Relaxed point defects in Y6Ir17 (P-6m2)

Each is one defect in a periodic cell, named by the atoms that it adds and removes. Nearby atoms may have rearranged, and its site needn't be the most stable one. Unless it was free, the lattice is the bulk crystal's, which may come from another functional.

One Ir vacancy (Ir67Y24), relaxed in r2SCAN:
91
Lattice="-10.5257 0 0 5.2628 -9.1155 0 0 0 17.1867" pbc="T T T"
Ir -5.205 -9.082 0
Ir -0.058 -9.082 0
Ir 2.631 -7.51 0
Y -5.155 -6.139 0
Y -0.108 -6.139 0
Ir -2.631 -4.624 0
Ir 2.631 -4.558 0
Ir -5.338 -3.082 0
Ir 0.075 -3.082 0
Y -2.631 -1.519 0
Y -7.894 -1.394 0
Ir 1.32 -8.357 2.124
Ir 3.943 -8.357 2.124
Ir -3.949 -3.794 2.124
Ir -1.314 -3.794 2.124
Ir -5.26 -1.523 2.124
Ir -0.003 -1.523 2.124
Ir -3.913 -8.336 2.157
Ir -1.35 -8.336 2.157
Ir -2.631 -6.117 2.157
Ir 2.631 -6.073 2.182
Ir -6.582 -3.8 2.182
Ir 1.319 -3.8 2.182
Y -5.273 -6.071 3.6
Y 0.01 -6.071 3.6
Y -7.894 -1.531 3.6
Y -2.631 -1.519 3.57
Ir -5.229 -9.096 4.355
Ir -0.033 -9.096 4.355
Ir -2.631 -4.596 4.355
Ir 2.631 -4.558 4.409
Y 2.631 -7.603 5.012
Y -5.257 -3.035 5.012
Y -0.006 -3.035 5.012
Y -2.631 -7.596 5.058
Ir -5.261 -7.553 6.53
Ir -0.002 -7.553 6.53
Ir -6.538 -5.341 6.538
Ir -3.984 -5.341 6.53
Ir -1.279 -5.341 6.53
Ir 1.275 -5.341 6.538
Ir -7.894 -2.992 6.538
Ir -2.631 -2.997 6.496
Ir -9.171 -0.78 6.53
Ir -6.617 -0.78 6.53
Ir -3.911 -0.78 6.496
Ir -1.352 -0.78 6.496
Y -2.631 -7.596 8.593
Y 2.631 -7.601 8.593
Ir 2.631 -4.558 8.593
Ir -2.631 -4.534 8.593
Y -5.259 -3.036 8.593
Y -0.004 -3.036 8.593
Ir -5.242 -0.012 8.593
Ir -0.02 -0.012 8.593
Ir -6.538 -5.341 10.649
Ir 1.275 -5.341 10.649
Ir -7.894 -2.992 10.649
Ir -5.261 -7.553 10.657
Ir -0.002 -7.553 10.657
Ir -3.984 -5.341 10.657
Ir -1.279 -5.341 10.657
Ir -2.631 -2.997 10.69
Ir -9.171 -0.78 10.657
Ir -6.617 -0.78 10.657
Ir -3.911 -0.78 10.69
Ir -1.352 -0.78 10.69
Y -2.631 -7.596 12.129
Y 2.631 -7.603 12.175
Y -5.257 -3.035 12.175
Y -0.006 -3.035 12.175
Ir -5.229 -9.096 12.832
Ir -0.033 -9.096 12.832
Ir -2.631 -4.596 12.832
Ir 2.631 -4.558 12.777
Y -5.273 -6.071 13.586
Y 0.01 -6.071 13.586
Y -7.894 -1.531 13.586
Y -2.631 -1.519 13.617
Ir -3.913 -8.336 15.029
Ir -1.35 -8.336 15.029
Ir -2.631 -6.117 15.029
Ir 2.631 -6.073 15.005
Ir -6.582 -3.8 15.005
Ir 1.319 -3.8 15.005
Ir 1.32 -8.357 15.062
Ir 3.943 -8.357 15.062
Ir -3.949 -3.794 15.062
Ir -1.314 -3.794 15.062
Ir -5.26 -1.523 15.062
Ir -0.003 -1.523 15.062
